Relaxed crystal structures

Mg2PdSi (F-43m), relaxed in r2SCAN:
{"group": "F-43m", "cell": {"a": 6.33}, "sites": [["Si", "4a", 0, 0, 0], ["Mg", "4b", 0.5, 0.5, 0.5], ["Pd", "4c", 0.25, 0.25, 0.25], ["Mg", "4d", 0.75, 0.75, 0.75]]}

Mg3HfPd4 (Im-3m), relaxed in PBEsol:
{"group": "Im-3m", "cell": {"a": 6.374}, "sites": [["Hf", "2a", 0, 0, 0], ["Mg", "6b", 0, 0.5, 0.5], ["Pd", "8c", 0.25, 0.25, 0.25]]}

Pd3Ga5Si (Imm2), relaxed in r2SCAN:
{"group": "Imm2", "cell": {"a": 4.204, "b": 12.026, "c": 6.036}, "sites": [["Pd", "2a", 0, 0, -0.008], ["Pd", "4d", 0, 0.3466, 0.0183], ["Si", "2b", 0, 0.5, 0.2835], ["Ga", "4d", 0, 0.1674, 0.2645], ["Ga", "2b", 0, 0.5, 0.7289], ["Ga", "4d", 0, 0.175, 0.7566]]}

Ba6Pd2Si (P-62m), relaxed in PBEsol:
{"group": "P-62m", "cell": {"a": 8.257, "c": 5.293}, "sites": [["Ba", "3f", 0.2653, 0, 0], ["Ba", "3g", 0.5903, 0, 0.5], ["Pd", "2c", "1/3", "2/3", 0], ["Si", "1b", 0, 0, 0.5]]}

CaPd3Si2 (P6/mmm), relaxed in PBEsol:
{"group": "P6/mmm", "cell": {"a": 5.567, "c": 3.734}, "sites": [["Ca", "1a", 0, 0, 0], ["Si", "2c", "1/3", "2/3", 0], ["Pd", "3g", 0.5, 0, 0.5]]}

Pd5Cd4Si (P4/mmm), relaxed in PBEsol:
{"group": "P4/mmm", "cell": {"a": 2.972, "c": 18.017}, "sites": [["Si", "1a", 0, 0, 0], ["Pd", "2h", 0.5, 0.5, 0.0775], ["Cd", "2g", 0, 0, 0.1907], ["Pd", "2h", 0.5, 0.5, 0.294], ["Cd", "2g", 0, 0, 0.397], ["Pd", "1d", 0.5, 0.5, 0.5]]}

Pd5Cd4Si (P4/mmm), relaxed in r2SCAN:
{"group": "P4/mmm", "cell": {"a": 2.996, "c": 18.141}, "sites": [["Si", "1a", 0, 0, 0], ["Pd", "2h", 0.5, 0.5, 0.0768], ["Cd", "2g", 0, 0, 0.1907], ["Pd", "2h", 0.5, 0.5, 0.2938], ["Cd", "2g", 0, 0, 0.3969], ["Pd", "1d", 0.5, 0.5, 0.5]]}

SrPd2Si2 (P4/nmm), relaxed in PBEsol:
{"group": "P4/nmm", "origin": 2, "cell": {"a": 4.244, "c": 10.027}, "sites": [["Sr", "2c", 0.25, 0.25, 0.7456], ["Pd", "2c", 0.25, 0.25, 0.3754], ["Pd", "2a", 0.75, 0.25, 0], ["Si", "2c", 0.25, 0.25, 0.1249], ["Si", "2b", 0.75, 0.25, 0.5]]}

SrPd2Si2 (P4/nmm), relaxed in r2SCAN:
{"group": "P4/nmm", "origin": 2, "cell": {"a": 4.28, "c": 10.113}, "sites": [["Sr", "2c", 0.25, 0.25, 0.7459], ["Pd", "2c", 0.25, 0.25, 0.3769], ["Pd", "2a", 0.75, 0.25, 0], ["Si", "2c", 0.25, 0.25, 0.1226], ["Si", "2b", 0.75, 0.25, 0.5]]}
